Relaxed structures: C2/c Y2MoO6(010) on F-43m BP(110)

1 cell of Y2MoO6(010) on 6 of BP(110), with [001] along [1-1-2]; the film is strained by +4.1% and +1.1% in the plane and −1.5% along its normal. The learned potential PET-MAD placed the film on the substrate, for up to three pairs of terminations. DFT then relaxed up to 6 Å on each side of the interface, with the rest of the substrate held and the rest of the film rigid, and the same atoms of each slab alone.

The interface (84 B, 16 Mo, 96 O, 84 P and 32 Y atoms), relaxed in r2SCAN+rVV10:
312
Lattice="3.201 4.527 0 -12.8041 9.0539 0 0 0 57.6" pbc="T T F"
P 0 1.087 7.096
P -6.402 5.614 7.096
P -3.201 5.614 7.096
P 0 5.614 7.096
P -9.603 10.141 7.096
P -6.402 10.141 7.096
B -1.599 2.029 7.567
B -8.002 6.556 7.567
B -4.801 6.556 7.567
B -1.6 6.556 7.567
B -11.203 11.083 7.567
B -8.002 11.083 7.567
B 0 0.004 8.815
P -4.801 3.427 8.837
P -1.6 3.427 8.837
P 1.601 3.427 8.837
B -6.402 4.531 8.815
B -3.201 4.531 8.815
B 0 4.531 8.815
P -11.204 7.954 8.837
P -8.002 7.954 8.837
P -4.801 7.954 8.837
B -9.603 9.058 8.815
B -6.402 9.058 8.815
P 0.001 1.128 10.435
B -1.6 2.262 10.448
P -6.401 5.655 10.435
P -3.2 5.655 10.435
P 0.001 5.655 10.435
B -8.002 6.789 10.448
B -4.801 6.789 10.448
B -1.6 6.789 10.448
P -9.602 10.182 10.435
P -6.401 10.182 10.435
B -11.203 11.316 10.448
B -8.002 11.316 10.448
B 0 0 12.041
P -4.802 3.395 12.041
P -1.601 3.395 12.041
P 1.6 3.395 12.041
B -6.402 4.527 12.041
B -3.201 4.527 12.041
B 0 4.527 12.041
P -11.204 7.922 12.041
P -8.003 7.922 12.041
P -4.802 7.922 12.041
B -9.603 9.054 12.041
B -6.402 9.054 12.041
P 0 1.132 13.642
B -1.601 2.263 13.642
B 1.601 2.263 13.642
P -6.402 5.659 13.642
P -3.201 5.659 13.642
P 0 5.659 13.642
B -8.003 6.79 13.642
B -4.802 6.79 13.642
B -1.601 6.79 13.642
P -9.603 10.186 13.642
P -6.402 10.186 13.642
B -8.003 11.317 13.642
B 0 0 15.242
P -4.802 3.395 15.242
P -1.601 3.395 15.242
P 1.6 3.395 15.242
B -6.402 4.527 15.242
B -3.201 4.527 15.242
B 0 4.527 15.242
P -11.204 7.922 15.242
P -8.003 7.922 15.242
P -4.802 7.922 15.242
B -9.603 9.054 15.242
B -6.402 9.054 15.242
P 0 1.132 16.843
B -1.601 2.263 16.843
B 1.601 2.263 16.843
P -6.402 5.659 16.843
P -3.201 5.659 16.843
P 0 5.659 16.843
B -8.003 6.79 16.843
B -4.802 6.79 16.843
B -1.601 6.79 16.843
P -9.603 10.186 16.843
P -6.402 10.186 16.843
B -8.003 11.317 16.843
B 0 0 18.443
P -4.802 3.395 18.443
P -1.601 3.395 18.443
P 1.6 3.395 18.443
B -6.402 4.527 18.443
B -3.201 4.527 18.443
B 0 4.527 18.443
P -11.204 7.922 18.443
P -8.003 7.922 18.443
P -4.802 7.922 18.443
B -9.603 9.054 18.443
B -6.402 9.054 18.443
P 0 1.132 20.044
B -1.601 2.263 20.044
B 1.601 2.263 20.044
P -6.402 5.659 20.044
P -3.201 5.659 20.044
P 0 5.659 20.044
B -8.003 6.79 20.044
B -4.802 6.79 20.044
B -1.601 6.79 20.044
P -9.603 10.186 20.044
P -6.402 10.186 20.044
B -8.003 11.317 20.044
B 0 0 21.644
P -4.802 3.395 21.644
P -1.601 3.395 21.644
P 1.6 3.395 21.644
B -6.402 4.527 21.644
B -3.201 4.527 21.644
B 0 4.527 21.644
P -11.204 7.922 21.644
P -8.003 7.922 21.644
P -4.802 7.922 21.644
B -9.603 9.054 21.644
B -6.402 9.054 21.644
P -0.002 1.132 23.25
B -7.993 6.786 23.234
P -9.603 10.197 23.227
P -6.395 10.19 23.232
B -7.998 11.318 23.23
B -1.609 2.259 23.253
B 1.598 2.267 23.251
P -3.193 5.649 23.268
P -6.388 5.657 23.252
P -0.007 5.652 23.25
B -4.787 6.788 23.26
B -1.599 6.793 23.255
B -0.012 4.507 24.847
P -11.191 7.93 24.813
P -8.007 7.942 24.813
B -6.379 9.031 24.807
B -9.606 9.074 24.814
B -9.595 13.573 24.847
P -1.605 3.368 24.875
P 1.594 3.403 24.858
B -6.382 4.537 24.861
B -3.2 4.521 24.893
P -4.771 7.926 24.875
P -1.591 7.911 24.873
P -6.381 5.705 26.441
B -7.996 6.809 26.396
P -9.608 10.241 26.383
P -6.404 10.2 26.404
B -7.987 11.322 26.386
P 0.02 1.093 26.466
B -1.603 2.175 26.454
B 1.591 2.287 26.471
P -3.179 5.648 26.526
P -0.007 5.606 26.453
B -4.78 6.804 26.495
B -1.586 6.769 26.482
B -6.382 8.854 27.759
P -8.101 8.017 27.947
B -9.647 9.196 28.012
P -7.927 12.37 28.013
P -1.589 3.215 28.109
B -0.055 4.434 28.059
B -6.324 4.652 28.07
P -1.586 7.893 28.066
B -12.69 8.998 28.099
P 1.621 3.326 28.171
B -3.16 4.471 28.151
P -4.758 7.982 28.182
O -9.646 9.983 29.223
O 0.327 0.732 29.312
O -0.256 5.251 29.267
O -6.203 5.397 29.273
O -8.315 7.165 29.283
O -3.087 5.183 29.416
Y 1.653 5.556 30.445
Mo -11.037 10.655 30.393
Mo -1.609 4.673 30.537
Y -6.47 7.212 30.526
Y -7.005 11.415 30.535
Y -2.79 8.183 30.635
O -10.525 12.213 31.113
O -2.022 3.098 31.341
O -6.49 9.381 31.268
O -2.104 6.205 31.443
O -10.481 8.993 31.408
O 0.215 1.391 31.784
O 0.014 4.902 31.859
O -6.482 5.466 31.854
O -8.447 7.409 32.007
O -4.57 7.37 31.962
O -8.451 10.872 32.245
O -4.405 4.179 32.258
Mo -8.541 9.132 32.803
Mo -4.64 5.831 33.007
Y -5.109 9.775 33.006
Y -8.944 13.107 33.148
Y -0.736 6.618 33.24
Y -0.063 3.079 33.288
O -3.093 5.893 33.922
O -7.118 8.931 33.941
O -9.915 9.216 33.959
O -2.084 2.683 34.222
O 1.97 3.444 34.163
O -5.876 6.138 34.237
O 0.318 1.196 34.609
O -0.484 4.924 34.652
O -8.66 6.752 34.721
O -4.328 8.418 34.719
O -4.725 3.702 34.965
O -8.259 11.48 34.965
Y 1.507 5.32 35.602
Y -2.354 4.403 35.673
Y -10.633 10.768 35.67
Y -6.495 7.585 35.903
Mo -3.03 8.271 35.939
Mo -6.755 11.433 35.942
O -2.815 6.599 36.653
O -10.17 8.581 36.654
O -6.076 5.313 36.827
O -6.914 9.864 36.827
O -1.756 2.652 36.989
O 1.565 3.466 36.987
O -8.155 7.184 37.276
O -4.834 7.99 37.274
O 0.33 0.785 37.434
O -0.521 5.335 37.435
O -3.77 4.055 37.607
O -9.217 11.126 37.605
Mo -0.354 6.905 38.317
Mo -9.431 12.797 38.321
Y -0.093 3.059 38.359
Y -4.231 6.24 38.588
Y -8.76 8.932 38.591
Y -4.895 9.848 38.654
O -1.858 6.953 39.295
O -11.124 8.229 39.293
O -2.262 2.225 39.54
O 2.077 3.89 39.543
O -6.079 5.695 39.631
O -6.909 9.479 39.63
O -8.51 7.216 40.037
O -4.478 7.958 40.037
O 0.473 1.628 40.124
O -0.657 4.488 40.127
O -3.457 4.689 40.37
O -9.527 10.492 40.37
Y -6.495 7.583 41.007
Y -2.631 8.505 41.075
Y -7.155 11.194 41.078
Mo -1.954 4.643 41.348
Y 1.507 5.322 41.309
Mo -11.033 10.534 41.345
O -2.167 6.318 42.059
O -10.818 8.862 42.059
O 1.927 3.049 42.233
O -2.112 3.074 42.233
O -6.438 5.729 42.392
O -6.558 9.443 42.395
O -0.033 1.2 42.68
O -0.153 4.92 42.682
O -8.524 7.598 42.84
O -4.472 7.575 42.839
O -4.416 4.335 43.01
O -8.571 10.845 43.012
Mo -4.63 6.007 43.727
Mo -8.357 9.169 43.722
Y -4.894 9.85 43.764
Y -0.758 6.668 43.996
Y -9.032 13.03 43.993
Y -0.094 3.057 44.06
O -3.122 5.966 44.699
O -9.861 9.217 44.701
O -5.925 6.154 44.949
O -7.064 9.016 44.946
O -2.108 2.689 45.036
O 1.924 3.431 45.036
O 0.352 1.166 45.458
O -0.509 4.979 45.486
O -4.344 8.384 45.495
O -8.666 6.714 45.638
O -4.692 3.749 45.768
O -8.264 11.431 45.787
Y -2.386 4.43 46.449
Y -10.581 10.771 46.442
Y 1.548 5.361 46.457
Mo -3.034 8.233 46.697
Y -6.582 7.471 46.754
Mo -6.803 11.366 46.82
O -10.162 8.577 47.389
O -2.563 6.633 47.494
O -6.211 5.205 47.626
O -6.918 9.679 47.58
O 1.868 3.472 47.734
O -1.534 2.857 47.751
O -4.82 7.719 48.013
O -8.298 7.062 48.261
O 0.411 0.969 48.401
O 0.114 5.407 48.428
O -8.853 11.21 48.465
O -3.55 4.2 48.661
Y 0.198 3.206 49.07
Mo -9.204 12.883 49.192
Mo -3.078 2.538 49.281
Y -8.706 9.041 49.25
Y -5.151 9.493 49.396
Y -3.553 6.537 49.517
O -10.906 8.549 50.118
O -1.337 6.668 50.205
O 2.279 3.668 50.331
O -6.985 9.119 50.32
O -1.739 2.727 50.407
O -3.844 8.272 50.493

The strained slab of C2/c Y2MoO6(010) alone (16 Mo, 96 O and 32 Y atoms), relaxed in r2SCAN+rVV10:
144
Lattice="3.201 4.527 0 -12.8041 9.0539 0 0 0 34.56" pbc="T T F"
O -0.107 4.973 6.742
O -5.384 6.022 6.668
O 0.682 1.396 6.814
O -8.559 6.843 6.835
O -2.909 4.399 6.933
O -9.305 10.789 7.035
Y -5.125 4.265 7.594
Y -6.72 7.222 7.739
Mo -1.454 4.79 7.86
Y -7.089 11.296 7.866
Mo -10.805 10.603 7.956
Y 1.812 5.461 8.058
O -1.922 6.45 8.484
O -1.467 3.13 8.71
O 2.018 3.223 8.732
O -10.471 8.919 8.673
O -6.68 9.316 8.878
O -6.401 5.434 9.113
O 0.282 1.204 9.407
O 0.094 5.106 9.386
O -4.601 7.45 9.485
O -4.146 4.358 9.628
O -8.494 7.413 9.557
O -8.538 10.83 9.743
Mo -8.367 9.095 10.316
Mo -4.616 5.956 10.423
Y -4.953 9.722 10.362
Y -0.026 3.096 10.668
Y -0.758 6.685 10.67
Y -8.946 13.033 10.682
O -3.072 6.005 11.349
O -9.838 9.16 11.338
O -7.034 8.972 11.498
O -2.08 2.709 11.636
O -5.931 6.107 11.624
O 1.988 3.427 11.664
O 0.348 1.177 12.12
O -0.482 4.953 12.097
O -8.632 6.738 12.173
O -4.301 8.404 12.17
O -4.697 3.688 12.416
O -8.232 11.466 12.416
Y -2.326 4.389 13.124
Y 1.535 5.306 13.053
Y -10.606 10.754 13.121
Y -6.468 7.571 13.355
Mo -3.003 8.257 13.391
Mo -6.728 11.419 13.394
O -2.788 6.585 14.105
O -10.142 8.567 14.105
O -6.049 5.299 14.279
O -6.886 9.85 14.279
O -1.729 2.638 14.441
O 1.592 3.452 14.438
O -8.128 7.17 14.728
O -4.807 7.976 14.726
O 0.357 0.771 14.885
O -0.494 5.321 14.886
O -3.742 4.041 15.058
O -9.19 11.112 15.056
Y -0.065 3.045 15.81
Mo -0.327 6.891 15.768
Mo -9.404 12.784 15.773
Y -4.203 6.226 16.039
Y -8.733 8.918 16.043
Y -4.868 9.834 16.106
O -1.831 6.939 16.747
O -11.097 8.215 16.745
O -2.235 2.212 16.992
O 2.105 3.876 16.995
O -6.051 5.681 17.082
O -6.882 9.466 17.082
O -8.482 7.202 17.488
O -4.451 7.944 17.488
O 0.501 1.614 17.576
O -0.63 4.474 17.578
O -3.43 4.676 17.822
O -9.499 10.478 17.822
Y -6.468 7.569 18.459
Y -2.603 8.491 18.527
Y -7.128 11.18 18.53
Mo -1.926 4.629 18.799
Y 1.535 5.308 18.76
Mo -11.006 10.52 18.796
O -2.14 6.304 19.511
O -10.79 8.848 19.51
O 1.954 3.035 19.684
O -2.085 3.059 19.684
O -6.41 5.715 19.844
O -6.53 9.428 19.847
O -0.006 1.186 20.131
O -0.126 4.906 20.133
O -8.497 7.584 20.292
O -4.444 7.561 20.291
O -4.388 4.321 20.462
O -8.544 10.831 20.464
Mo -4.602 5.993 21.178
Mo -8.329 9.155 21.174
Y -4.867 9.836 21.216
Y -0.73 6.654 21.448
Y -9.005 13.016 21.445
Y -0.066 3.043 21.512
O -3.094 5.952 22.15
O -9.834 9.203 22.152
O -5.898 6.139 22.4
O -7.036 9.002 22.398
O -2.081 2.675 22.487
O 1.951 3.417 22.488
O 0.38 1.153 22.909
O -0.481 4.965 22.937
O -4.317 8.37 22.946
O -8.639 6.7 23.089
O -4.664 3.735 23.219
O -8.236 11.417 23.239
Y -2.358 4.416 23.901
Y 1.576 5.347 23.909
Y -10.554 10.757 23.894
Mo -3.007 8.219 24.149
Y -6.555 7.457 24.206
Mo -6.775 11.352 24.271
O -10.134 8.563 24.84
O -2.535 6.619 24.945
O -6.891 9.665 25.032
O -6.184 5.191 25.077
O -1.507 2.843 25.202
O 1.896 3.458 25.185
O -4.793 7.705 25.464
O -8.27 7.048 25.713
O 0.438 0.955 25.853
O 0.142 5.393 25.879
O -8.826 11.196 25.917
O -3.523 4.186 26.113
Y 0.226 3.192 26.521
Mo -9.177 12.869 26.643
Mo -3.051 2.524 26.732
Y -8.679 9.027 26.702
Y -5.123 9.479 26.848
Y -3.525 6.523 26.969
O -10.879 8.535 27.569
O -1.31 6.654 27.657
O 2.306 3.654 27.783
O -6.958 9.105 27.772
O -1.711 2.713 27.858
O -3.816 8.258 27.945

The interface (84 B, 16 Mo, 96 O, 84 P and 32 Y atoms), relaxed in r2SCAN+rVV10:
312
Lattice="3.201 4.527 0 -12.8041 9.0539 0 0 0 57.6" pbc="T T F"
P 0 1.087 7.149
P -6.402 5.614 7.149
P -3.201 5.614 7.149
P 0 5.614 7.149
P -9.603 10.141 7.149
P -6.402 10.141 7.149
B -1.599 2.029 7.62
B -8.002 6.556 7.62
B -4.801 6.556 7.62
B -1.6 6.556 7.62
B -11.203 11.083 7.62
B -8.002 11.083 7.62
B 0 0.004 8.867
P -4.801 3.427 8.89
P -1.6 3.427 8.89
P 1.601 3.427 8.89
B -6.402 4.531 8.867
B -3.201 4.531 8.867
B 0 4.531 8.867
P -11.204 7.954 8.89
P -8.002 7.954 8.89
P -4.801 7.954 8.89
B -9.603 9.058 8.867
B -6.402 9.058 8.867
P 0.001 1.128 10.488
B -1.6 2.262 10.501
P -6.401 5.655 10.488
P -3.2 5.655 10.488
P 0.001 5.655 10.488
B -8.002 6.789 10.501
B -4.801 6.789 10.501
B -1.6 6.789 10.501
P -9.602 10.182 10.488
P -6.401 10.182 10.488
B -11.203 11.316 10.501
B -8.002 11.316 10.501
B 0 0 12.094
P -4.802 3.395 12.094
P -1.601 3.395 12.094
P 1.6 3.395 12.094
B -6.402 4.527 12.094
B -3.201 4.527 12.094
B 0 4.527 12.094
P -11.204 7.922 12.094
P -8.003 7.922 12.094
P -4.802 7.922 12.094
B -9.603 9.054 12.094
B -6.402 9.054 12.094
P 0 1.132 13.694
B -1.601 2.263 13.694
B 1.601 2.263 13.694
P -6.402 5.659 13.694
P -3.201 5.659 13.694
P 0 5.659 13.694
B -8.003 6.79 13.694
B -4.802 6.79 13.694
B -1.601 6.79 13.694
P -9.603 10.186 13.694
P -6.402 10.186 13.694
B -8.003 11.317 13.694
B 0 0 15.295
P -4.802 3.395 15.295
P -1.601 3.395 15.295
P 1.6 3.395 15.295
B -6.402 4.527 15.295
B -3.201 4.527 15.295
B 0 4.527 15.295
P -11.204 7.922 15.295
P -8.003 7.922 15.295
P -4.802 7.922 15.295
B -9.603 9.054 15.295
B -6.402 9.054 15.295
P 0 1.132 16.895
B -1.601 2.263 16.895
B 1.601 2.263 16.895
P -6.402 5.659 16.895
P -3.201 5.659 16.895
P 0 5.659 16.895
B -8.003 6.79 16.895
B -4.802 6.79 16.895
B -1.601 6.79 16.895
P -9.603 10.186 16.895
P -6.402 10.186 16.895
B -8.003 11.317 16.895
B 0 0 18.496
P -4.802 3.395 18.496
P -1.601 3.395 18.496
P 1.6 3.395 18.496
B -6.402 4.527 18.496
B -3.201 4.527 18.496
B 0 4.527 18.496
P -11.204 7.922 18.496
P -8.003 7.922 18.496
P -4.802 7.922 18.496
B -9.603 9.054 18.496
B -6.402 9.054 18.496
P 0 1.132 20.096
B -1.601 2.263 20.096
B 1.601 2.263 20.096
P -6.402 5.659 20.096
P -3.201 5.659 20.096
P 0 5.659 20.096
B -8.003 6.79 20.096
B -4.802 6.79 20.096
B -1.601 6.79 20.096
P -9.603 10.186 20.096
P -6.402 10.186 20.096
B -8.003 11.317 20.096
B 0 0 21.697
P -4.802 3.395 21.697
P -1.601 3.395 21.697
P 1.6 3.395 21.697
B -6.402 4.527 21.697
B -3.201 4.527 21.697
B 0 4.527 21.697
P -11.204 7.922 21.697
P -8.003 7.922 21.697
P -4.802 7.922 21.697
B -9.603 9.054 21.697
B -6.402 9.054 21.697
P 0.009 1.125 23.318
B -1.59 2.26 23.291
P -6.408 5.659 23.294
P -3.207 5.653 23.293
P 0.002 5.671 23.285
B -8.007 6.794 23.303
B -4.805 6.785 23.284
B -1.609 6.786 23.29
P -9.605 10.178 23.315
P -6.402 10.182 23.307
B -11.199 11.319 23.305
B -8.005 11.313 23.309
P -1.599 3.41 24.875
P 1.606 3.403 24.914
B -3.209 4.516 24.887
B 0.007 4.527 24.864
P -8.002 7.922 24.913
P -4.799 7.898 24.882
P -1.618 7.92 24.882
B -9.613 9.045 24.93
B -6.388 9.035 24.907
B -3.216 9.046 24.888
B -12.797 9.053 24.943
P -7.999 12.428 24.931
B -1.576 2.299 26.473
B 1.593 2.27 26.505
P -3.226 5.606 26.512
P -6.407 5.651 26.486
P -0.006 5.74 26.462
B -4.796 6.747 26.452
B -7.992 6.788 26.515
B -1.653 6.779 26.475
P -6.364 10.145 26.521
P -9.614 10.182 26.542
B -7.986 11.227 26.503
P 0.006 1.152 26.56
B 0.015 4.375 27.744
P -1.658 3.514 28.039
P -1.622 7.936 28.024
B -3.272 4.519 28.135
P -4.746 7.747 28.097
P -7.992 7.901 28.133
B -9.66 9.028 28.133
B -6.269 8.979 28.125
B -3.226 9.034 28.097
P -7.992 12.351 28.068
P 1.599 3.418 28.162
B -12.744 9.04 28.176
O -1.503 2.59 29.339
O -1.761 6.981 29.334
O -6.462 5.246 29.358
O -6.098 9.762 29.38
O 0.25 0.521 29.514
O -9.858 9.617 29.476
Y -3.678 6.132 30.385
Y 0.394 2.675 30.612
Mo -11.182 8.56 30.607
Y -7.944 9.166 30.58
Mo -4.641 9.874 30.647
Y -0.032 6.757 30.68
O -8.38 11.442 31.141
O -4.16 8.221 31.349
O -0.15 4.706 31.378
O -7.525 6.943 31.431
O -3.263 4.232 31.577
O -11.894 9.91 31.787
O -9.655 8.718 31.933
O -6.239 9.568 31.967
O -1.342 2.206 32.118
O -1.94 6.807 32.102
O -5.219 5.642 32.243
O 2.008 3.437 32.296
Mo -5.046 3.951 32.938
Y -1.594 4.516 33.049
Mo 2.022 5.097 33.02
Y -5.622 7.763 33.264
Y -9.502 6.827 33.375
Y -10.303 10.396 33.391
O -3.342 8.484 33.958
O -3.698 3.708 34.116
O 0.562 5.319 34.057
O 0.19 0.583 34.174
O -8.357 10.965 34.237
O -7.495 7.196 34.293
O -9.938 8.671 34.73
O -5.933 9.479 34.714
O -0.969 3.097 34.803
O -2.099 5.958 34.8
O 1.831 2.896 35.047
O -4.904 6.147 35.047
Y -7.935 9.056 35.684
Y -7.275 5.446 35.755
Y -8.599 12.662 35.752
Y -3.133 2.264 35.985
Mo 0.328 2.943 36.024
Mo -3.397 6.105 36.021
O 0.541 1.268 36.736
O -3.613 7.777 36.735
O -3.553 4.536 36.909
O 0.486 4.512 36.909
O -7.872 7.197 37.071
O -7.993 10.91 37.069
O -1.473 2.665 37.358
O -1.593 6.386 37.356
O -5.906 9.041 37.517
O -9.959 9.065 37.516
O -5.859 5.794 37.689
O -10.015 12.304 37.687
Y -9.536 6.79 38.441
Mo -6.074 7.471 38.399
Mo -9.801 10.632 38.403
Y -0.868 0.917 38.673
Y -1.532 4.528 38.736
Y -2.197 8.136 38.67
O -4.569 7.423 39.377
O -11.309 10.674 39.375
O -7.366 7.623 39.622
O -8.505 10.486 39.625
O -3.55 4.154 39.713
O 0.482 4.896 39.712
O -1.119 2.633 40.119
O -1.949 6.418 40.119
O -10.102 8.221 40.206
O -5.771 9.888 40.209
O -6.171 5.16 40.452
O -9.705 12.937 40.452
Y -3.133 2.266 41.089
Y 0.728 3.182 41.16
Y -3.797 5.871 41.157
Mo -11.4 8.369 41.426
Y -7.935 9.054 41.391
Mo -4.474 9.733 41.43
O -4.261 8.058 42.141
O -11.615 10.041 42.141
O -7.517 6.776 42.314
O -8.354 11.327 42.315
O -3.191 4.12 42.474
O 0.13 4.934 42.477
O -9.596 8.649 42.761
O -6.275 9.456 42.764
O -1.105 2.251 42.922
O -1.956 6.801 42.921
O 2.144 3.531 43.094
O -5.213 5.514 43.092
Mo -4.999 3.842 43.809
Y -1.533 4.526 43.846
Mo 1.929 5.207 43.804
Y -9.535 6.792 44.142
Y -5.67 7.708 44.078
Y -10.2 10.399 44.075
O 0.232 0.632 44.783
O -3.306 8.41 44.781
O -3.704 3.696 45.031
O 0.636 5.36 45.028
O -7.521 7.16 45.118
O -8.352 10.945 45.118
O -9.961 8.695 45.55
O -5.913 9.406 45.554
O -1.005 3.077 45.689
O -2.057 5.982 45.69
O 1.833 2.887 45.84
O -4.901 6.165 45.845
Y -7.272 5.472 46.561
Y -7.94 9.051 46.563
Y -8.604 12.632 46.557
Y -3.123 2.264 46.823
Mo 0.357 2.896 46.837
Mo -3.419 6.167 46.834
O 0.527 1.227 47.512
O -3.594 7.822 47.526
O 0.463 4.517 47.67
O -3.524 4.552 47.679
O -7.916 7.124 47.829
O -8.006 10.965 47.833
O -1.469 2.604 48.304
O -1.566 6.466 48.306
O -5.737 5.867 48.545
O -9.813 8.976 48.478
O -6.12 9.11 48.486
O -10.18 12.229 48.539
Y -9.559 6.78 49.166
Mo -9.861 10.595 49.343
Y -5.109 3.858 49.377
Y 2.099 5.215 49.381
Mo -6.082 7.495 49.357
Y -1.51 4.535 49.463
O -11.353 10.367 50.233
O -4.614 7.724 50.267
O -3.402 4.201 50.402
O 0.375 4.896 50.396
O -7.433 7.305 50.463
O -8.526 10.78 50.463

The strained slab of C2/c Y2MoO6(010) alone (16 Mo, 96 O and 32 Y atoms), relaxed in r2SCAN+rVV10:
144
Lattice="3.201 4.527 0 -12.8041 9.0539 0 0 0 34.56" pbc="T T F"
O -6.775 5.274 6.732
O -1.143 2.671 6.825
O -1.678 6.573 6.839
O -10.333 8.352 6.827
O -6.317 9.353 6.785
O -9.95 12.54 7.072
Y -2.985 2.302 7.778
Mo -4.888 9.594 7.806
Y 0.574 2.926 7.851
Y -3.347 6.177 7.859
Mo -8.441 12.736 7.972
Y -8.196 8.885 8.068
O -8.035 6.684 8.677
O -4.337 8.032 8.653
O -11.945 9.885 8.711
O -8.46 11.078 8.781
O -3.096 4.236 8.927
O 0.199 4.876 8.942
O -9.878 8.549 9.421
O -6.543 9.232 9.437
O -1.9 6.844 9.548
O -1.156 2.265 9.585
O -5.201 5.523 9.65
O 2.105 3.434 9.767
Mo -4.997 3.913 10.409
Y -1.477 4.493 10.411
Mo 1.95 5.139 10.38
Y -5.681 7.671 10.679
Y -10.249 10.3 10.685
Y -6.394 11.207 10.679
O 0.225 0.589 11.387
O -3.296 8.404 11.367
O -3.634 3.703 11.547
O 0.603 5.303 11.547
O -7.538 7.063 11.65
O -8.395 10.88 11.694
O -9.959 8.604 12.147
O -5.924 9.35 12.137
O -0.978 3.045 12.198
O -2.108 5.905 12.195
O 1.822 2.843 12.441
O -4.913 6.094 12.441
Y -7.284 5.393 13.15
Y -7.944 9.004 13.079
Y -8.608 12.609 13.146
Mo 0.318 2.89 13.419
Mo -3.406 6.053 13.416
Y 0.059 6.738 13.38
O 0.532 1.215 14.131
O -3.622 7.725 14.13
O -3.562 4.484 14.304
O 0.477 4.459 14.304
O -7.881 7.144 14.466
O -8.002 10.857 14.463
O -1.482 2.613 14.753
O -1.602 6.333 14.751
O -9.968 9.012 14.91
O -5.915 8.989 14.911
O -5.868 5.742 15.084
O -10.024 12.251 15.082
Mo -6.083 7.418 15.793
Mo -9.81 10.58 15.798
Y -6.344 11.264 15.835
Y -0.877 0.865 16.068
Y -1.541 4.476 16.131
Y -2.206 8.083 16.065
O -4.578 7.37 16.772
O -11.318 10.621 16.77
O -7.375 7.571 17.017
O -8.514 10.433 17.02
O -3.559 4.102 17.108
O 0.473 4.844 17.107
O -1.128 2.58 17.513
O -1.958 6.365 17.513
O -10.111 8.168 17.601
O -5.78 9.835 17.603
O -6.181 5.107 17.847
O -9.714 12.885 17.847
Y 0.058 6.74 18.484
Y 0.718 3.13 18.555
Y -3.806 5.819 18.552
Mo -11.409 8.316 18.821
Y -7.944 9.002 18.785
Mo -4.483 9.681 18.824
O -4.27 8.005 19.536
O -11.624 9.988 19.535
O -7.526 6.723 19.709
O -8.364 11.274 19.709
O -3.2 4.067 19.869
O 0.121 4.881 19.872
O -9.605 8.597 20.156
O -6.284 9.403 20.158
O -1.114 2.198 20.317
O -1.965 6.748 20.316
O 2.135 3.478 20.489
O -5.222 5.461 20.487
Mo -5.008 3.789 21.203
Y -1.542 4.473 21.241
Mo 1.92 5.155 21.199
Y -5.679 7.655 21.473
Y -10.209 10.347 21.47
Y -6.343 11.266 21.537
O 0.223 0.58 22.177
O -3.315 8.357 22.175
O -3.713 3.643 22.425
O 0.627 5.307 22.423
O -7.53 7.107 22.513
O -8.361 10.892 22.513
O -9.97 8.642 22.944
O -5.923 9.353 22.949
O -1.014 3.024 23.084
O -2.066 5.93 23.085
O 1.824 2.835 23.234
O -4.91 6.112 23.24
Y -7.282 5.419 23.955
Y -7.949 8.998 23.958
Y -8.613 12.579 23.952
Mo 0.348 2.843 24.232
Mo -3.428 6.114 24.229
Y 0.069 6.738 24.218
O 0.518 1.174 24.907
O -3.603 7.769 24.921
O -3.533 4.499 25.074
O 0.454 4.464 25.065
O -7.925 7.071 25.224
O -8.015 10.912 25.228
O -1.478 2.551 25.698
O -1.575 6.413 25.7
O -5.746 5.814 25.94
O -9.822 8.923 25.872
O -6.129 9.057 25.88
O -10.189 12.177 25.934
Y -6.367 11.254 26.561
Mo -9.87 10.542 26.738
Y -5.118 3.805 26.772
Y 2.09 5.162 26.775
Mo -6.091 7.442 26.752
Y -1.519 4.482 26.857
O -11.362 10.315 27.628
O -4.623 7.672 27.662
O -3.411 4.149 27.797
O 0.366 4.843 27.791
O -7.442 7.252 27.858
O -8.535 10.727 27.858
